Relaxed structures from a DFT study of the reaction Ti(NMe2)3* → Ti(NMe2)2* + NMe2* (further dissociation; following Ti(NMe2)4 → Ti(NMe2)3* + NMe2*; the grafted Ti is bonded to three Ru of the surface) on bare Ru(0001)

They can include metastable forms and reference structures, such as a clean host or a free molecule. Learned potentials proposed many of the starting structures, and made any amorphous part.

A slab (C8H24N4Ru64Ti), relaxed in r2SCAN+rVV10 with the first 32 atoms held:
101
Lattice="10.788 0 0 -5.394 9.3427 0 0 0 25" pbc="T T F"
Ru 0 1.557 6
Ru 2.697 1.557 6
Ru 5.394 1.557 6
Ru 8.091 1.557 6
Ru -1.348 3.893 6
Ru 1.348 3.893 6
Ru 4.045 3.893 6
Ru 6.743 3.893 6
Ru -2.697 6.228 6
Ru 0 6.228 6
Ru 2.697 6.228 6
Ru 5.394 6.228 6
Ru -4.045 8.564 6
Ru -1.348 8.564 6
Ru 1.348 8.564 6
Ru 4.045 8.564 6
Ru 1.348 0.779 8.126
Ru 4.045 0.779 8.126
Ru 6.743 0.779 8.126
Ru 9.44 0.779 8.126
Ru 0 3.114 8.126
Ru 2.697 3.114 8.126
Ru 5.394 3.114 8.126
Ru 8.091 3.114 8.126
Ru -1.348 5.45 8.126
Ru 1.348 5.45 8.126
Ru 4.045 5.45 8.126
Ru 6.743 5.45 8.126
Ru -2.697 7.786 8.126
Ru 0 7.786 8.126
Ru 2.697 7.786 8.126
Ru 5.394 7.786 8.126
Ru 0.008 1.562 10.248
Ru 8.084 1.558 10.242
Ru 1.354 3.895 10.241
Ru 4.029 3.885 10.248
Ru 6.748 3.901 10.238
Ru -2.698 6.224 10.247
Ru 2.678 6.232 10.228
Ru 5.396 6.236 10.243
Ru -4.054 8.569 10.246
Ru 4.031 8.581 10.228
Ru 5.399 1.533 10.253
Ru 2.706 1.557 10.25
Ru -1.361 3.912 10.253
Ru 0.011 6.242 10.277
Ru -1.346 8.571 10.254
Ru 1.339 8.572 10.263
Ru 9.468 0.739 12.289
Ru 1.353 0.756 12.28
Ru 4.018 0.788 12.301
Ru -0.031 3.1 12.267
Ru 5.368 3.125 12.262
Ru 8.039 3.115 12.349
Ru -1.387 5.449 12.293
Ru 4.077 5.486 12.269
Ru 6.749 5.48 12.291
Ru -2.744 7.786 12.279
Ru 2.729 7.752 12.326
Ru 5.384 7.801 12.298
Ru 2.662 3.15 12.351
Ru 1.382 5.382 12.384
Ru -0.093 7.775 12.395
Ru 6.8 0.873 12.518
N 7.376 2.197 14.148
N 2.04 4.184 14.099
H 5.359 2.97 14.299
Ti 1.698 8.416 14.336
H 0.147 3.207 14.363
H 3.866 5.242 14.463
N -0.237 7.83 14.577
H 4.3 0.423 14.682
H 9.295 1.43 14.658
C 6.291 2.835 14.891
C 1.076 3.45 14.916
H -1.357 6.061 14.927
H -2.24 8.43 14.941
C 3.061 4.713 15.002
H 0.405 5.876 14.953
C 8.466 1.986 15.112
C -1.208 8.768 15.132
C -0.408 6.539 15.237
H 4.653 7.926 15.16
H 1.498 2.504 15.276
H 6.593 3.821 15.267
H 8.847 2.958 15.451
H 3.528 3.903 15.579
H 5.982 2.203 15.739
H 2.626 5.445 15.699
H 0.752 4.044 15.784
H 8.115 1.42 15.985
N 2.741 8.232 15.96
C 4.163 8.047 16.129
H -1.081 8.868 16.223
H -0.426 6.657 16.331
H 4.623 8.911 16.638
H 4.384 7.158 16.742
H 0.997 8.534 17.103
C 2.07 8.354 17.235
H 2.179 7.443 17.845
H 2.473 9.189 17.832

A slab (C8H24N4Ru64Ti), relaxed in r2SCAN+rVV10 with the first 32 atoms held:
101
Lattice="10.788 0 0 -5.394 9.3427 0 0 0 25" pbc="T T F"
Ru 0 1.557 6
Ru 2.697 1.557 6
Ru 5.394 1.557 6
Ru 8.091 1.557 6
Ru -1.348 3.893 6
Ru 1.348 3.893 6
Ru 4.045 3.893 6
Ru 6.743 3.893 6
Ru -2.697 6.228 6
Ru 0 6.228 6
Ru 2.697 6.228 6
Ru 5.394 6.228 6
Ru -4.045 8.564 6
Ru -1.348 8.564 6
Ru 1.348 8.564 6
Ru 4.045 8.564 6
Ru 1.348 0.779 8.126
Ru 4.045 0.779 8.126
Ru 6.743 0.779 8.126
Ru 9.44 0.779 8.126
Ru 0 3.114 8.126
Ru 2.697 3.114 8.126
Ru 5.394 3.114 8.126
Ru 8.091 3.114 8.126
Ru -1.348 5.45 8.126
Ru 1.348 5.45 8.126
Ru 4.045 5.45 8.126
Ru 6.743 5.45 8.126
Ru -2.697 7.786 8.126
Ru 0 7.786 8.126
Ru 2.697 7.786 8.126
Ru 5.394 7.786 8.126
Ru 5.395 1.542 10.249
Ru 0.004 1.563 10.247
Ru 2.708 1.555 10.249
Ru 8.077 1.558 10.238
Ru 1.357 3.894 10.221
Ru 6.75 3.904 10.241
Ru -2.694 6.225 10.244
Ru 2.687 6.234 10.246
Ru 5.395 6.236 10.249
Ru -4.049 8.568 10.25
Ru -1.353 8.569 10.248
Ru 4.048 8.57 10.207
Ru -1.357 3.913 10.256
Ru 4.019 3.895 10.26
Ru 0.016 6.234 10.277
Ru 1.33 8.57 10.257
Ru 9.462 0.748 12.272
Ru 1.358 0.757 12.285
Ru 4.011 0.79 12.296
Ru -0.029 3.108 12.269
Ru 5.361 3.135 12.261
Ru 8.05 3.086 12.346
Ru -1.383 5.445 12.295
Ru 4.079 5.491 12.288
Ru 6.742 5.479 12.288
Ru -2.747 7.795 12.281
Ru 2.709 7.817 12.319
Ru 5.388 7.782 12.299
Ru 6.776 0.846 12.396
Ru 2.64 3.121 12.359
Ru -0.084 7.795 12.388
Ru 1.4 5.382 12.502
N 7.421 2.065 14.097
N 1.969 4.058 14.149
H -0.063 3.31 14.278
H 5.537 3.055 14.368
Ti 1.754 7.157 14.358
H 9.263 1.025 14.452
N -0.196 7.708 14.576
H 3.88 4.819 14.689
H -1.051 5.771 14.664
H 5.817 0.331 14.948
C 6.458 2.789 14.924
C 0.872 3.423 14.875
H 4.059 0.115 14.964
C 8.451 1.542 14.994
H -2.192 7.102 14.962
C 3.049 4.255 15.128
C -1.159 6.761 15.132
H 4.747 7.677 15.132
H 1.157 2.429 15.243
C -0.373 8.995 15.248
H 6.888 3.724 15.305
H 3.429 3.278 15.455
H 8.912 2.356 15.572
H 8.027 0.804 15.691
H 0.562 4.048 15.728
H 6.124 2.181 15.778
N 2.839 7.38 15.943
H 2.688 4.802 16.009
C 4.261 7.569 16.105
H -1.014 6.642 16.218
H -0.362 8.871 16.341
H 4.722 6.713 16.625
H 4.481 8.468 16.704
H 1.097 7.08 17.09
C 2.169 7.266 17.219
H 2.576 6.438 17.822
H 2.273 8.184 17.82

A slab (C8H24N4Ru64Ti), relaxed in r2SCAN+rVV10 with the first 32 atoms held:
101
Lattice="10.788 0 0 -5.394 9.3427 0 0 0 25" pbc="T T F"
Ru 0 1.557 6
Ru 2.697 1.557 6
Ru 5.394 1.557 6
Ru 8.091 1.557 6
Ru -1.348 3.893 6
Ru 1.348 3.893 6
Ru 4.045 3.893 6
Ru 6.743 3.893 6
Ru -2.697 6.228 6
Ru 0 6.228 6
Ru 2.697 6.228 6
Ru 5.394 6.228 6
Ru -4.045 8.564 6
Ru -1.348 8.564 6
Ru 1.348 8.564 6
Ru 4.045 8.564 6
Ru 1.348 0.779 8.126
Ru 4.045 0.779 8.126
Ru 6.743 0.779 8.126
Ru 9.44 0.779 8.126
Ru 0 3.114 8.126
Ru 2.697 3.114 8.126
Ru 5.394 3.114 8.126
Ru 8.091 3.114 8.126
Ru -1.348 5.45 8.126
Ru 1.348 5.45 8.126
Ru 4.045 5.45 8.126
Ru 6.743 5.45 8.126
Ru -2.697 7.786 8.126
Ru 0 7.786 8.126
Ru 2.697 7.786 8.126
Ru 5.394 7.786 8.126
Ru 2.702 1.557 10.246
Ru 8.084 1.557 10.246
Ru 1.354 3.898 10.238
Ru 4.043 3.881 10.249
Ru 6.741 3.893 10.241
Ru -2.708 6.235 10.238
Ru 2.675 6.233 10.236
Ru 5.403 6.241 10.249
Ru -4.057 8.561 10.244
Ru -1.346 8.563 10.239
Ru 4.04 8.57 10.227
Ru 5.392 1.545 10.262
Ru 0.011 1.561 10.252
Ru -1.353 3.886 10.255
Ru 0.026 6.255 10.274
Ru 1.344 8.557 10.266
Ru 1.342 0.765 12.276
Ru 4.032 0.827 12.288
Ru 9.464 0.763 12.282
Ru -0.024 3.083 12.275
Ru 5.402 3.138 12.282
Ru 8.07 3.142 12.273
Ru -1.365 5.421 12.266
Ru 6.731 5.441 12.287
Ru 4.085 5.48 12.278
Ru -2.683 7.765 12.339
Ru 2.75 7.771 12.341
Ru 5.395 7.802 12.299
Ru 6.764 0.861 12.405
Ru 2.664 3.144 12.359
Ru 1.397 5.404 12.402
Ru -0.108 7.777 12.515
N 2.027 4.193 14.078
N -1.547 7.623 14.129
H -1.303 5.475 14.301
Ti 1.586 8.29 14.349
H 0.113 3.231 14.355
H 3.874 5.218 14.455
H 3.455 0.315 14.564
N 6.966 0.989 14.559
H 9.088 0.803 14.696
H 8.468 2.463 14.831
H 4.961 1.578 14.869
C 1 3.584 14.92
C -1.585 6.375 14.889
C 3.076 4.663 14.981
C 8.262 1.41 15.097
H 6.152 2.857 15.094
C -1.824 8.699 15.081
C 5.955 1.784 15.254
H -2.59 6.192 15.29
H 1.397 2.711 15.455
H 3.555 3.815 15.49
H 4.14 7.78 15.468
H -2.771 8.502 15.602
H 0.624 4.314 15.652
H 2.649 5.352 15.717
H -0.857 6.397 15.714
H -1.025 8.791 15.834
N 2.14 7.686 16.123
H 8.269 1.315 16.192
H 5.981 1.587 16.337
C 3.566 7.655 16.393
H 3.877 6.698 16.843
H 3.861 8.451 17.094
H 0.31 7.566 17.151
C 1.384 7.469 17.332
H 1.559 6.464 17.751
H 1.654 8.192 18.117

A slab (C8H24N4Ru64Ti), relaxed in r2SCAN+rVV10 with the first 32 atoms held:
101
Lattice="10.788 0 0 -5.394 9.3427 0 0 0 25" pbc="T T F"
Ru 0 1.557 6
Ru 2.697 1.557 6
Ru 5.394 1.557 6
Ru 8.091 1.557 6
Ru -1.348 3.893 6
Ru 1.348 3.893 6
Ru 4.045 3.893 6
Ru 6.743 3.893 6
Ru -2.697 6.228 6
Ru 0 6.228 6
Ru 2.697 6.228 6
Ru 5.394 6.228 6
Ru -4.045 8.564 6
Ru -1.348 8.564 6
Ru 1.348 8.564 6
Ru 4.045 8.564 6
Ru 1.348 0.779 8.126
Ru 4.045 0.779 8.126
Ru 6.743 0.779 8.126
Ru 9.44 0.779 8.126
Ru 0 3.114 8.126
Ru 2.697 3.114 8.126
Ru 5.394 3.114 8.126
Ru 8.091 3.114 8.126
Ru -1.348 5.45 8.126
Ru 1.348 5.45 8.126
Ru 4.045 5.45 8.126
Ru 6.743 5.45 8.126
Ru -2.697 7.786 8.126
Ru 0 7.786 8.126
Ru 2.697 7.786 8.126
Ru 5.394 7.786 8.126
Ru 5.393 1.535 10.243
Ru 2.695 1.555 10.217
Ru 8.082 1.565 10.236
Ru 1.361 3.9 10.242
Ru 6.751 3.905 10.247
Ru -0.007 6.231 10.226
Ru 2.679 6.237 10.25
Ru 1.336 8.577 10.234
Ru -0.004 1.558 10.262
Ru -1.361 3.9 10.258
Ru 4.021 3.885 10.255
Ru -2.695 6.229 10.261
Ru 5.408 6.238 10.252
Ru -4.049 8.569 10.252
Ru -1.343 8.571 10.266
Ru 4.044 8.559 10.259
Ru 9.454 0.737 12.283
Ru 1.353 0.787 12.281
Ru 4.02 0.859 12.334
Ru -0.021 3.107 12.274
Ru 5.366 3.128 12.268
Ru -1.357 5.45 12.286
Ru 4.07 5.495 12.271
Ru 6.742 5.454 12.289
Ru 0.071 7.742 12.344
Ru 2.686 7.794 12.294
Ru 5.38 7.786 12.292
Ru 6.765 0.83 12.415
Ru 2.653 3.14 12.388
Ru 8.048 3.086 12.356
Ru 1.37 5.425 12.387
Ru -2.751 7.763 12.396
N 7.423 2.023 14.08
N 2 4.266 14.081
H 0.102 3.268 14.346
Ti -0.952 8.697 14.295
H 9.266 0.967 14.415
H 5.589 3.108 14.376
H 3.849 5.287 14.446
N -2.746 7.753 14.563
H 1.563 0.202 14.844
H -1.796 5.88 14.821
C 6.424 2.651 14.942
C 0.953 3.69 14.921
C 8.436 1.448 14.965
C 3.022 4.794 14.985
H 7.225 5.843 14.978
H 5.991 8.067 15.003
C -2.66 6.44 15.198
C -3.811 8.513 15.215
H 1.35 2.87 15.536
H 6.879 3.459 15.532
H 7.991 0.676 15.604
H 5.974 1.906 15.609
H 8.884 2.229 15.595
H 3.462 3.984 15.584
H 0.517 4.459 15.575
H 2.591 5.545 15.66
H 1.462 7.538 15.706
N -0.156 8.807 16.063
H -2.564 6.545 16.289
H -3.663 8.527 16.305
C 0.949 8.015 16.546
H 3.752 0.795 16.716
C 4.58 0.198 17.117
H 1.686 8.629 17.091
H 0.616 7.227 17.243
H 5.268 0.894 17.624
H -1.227 8.875 17.892
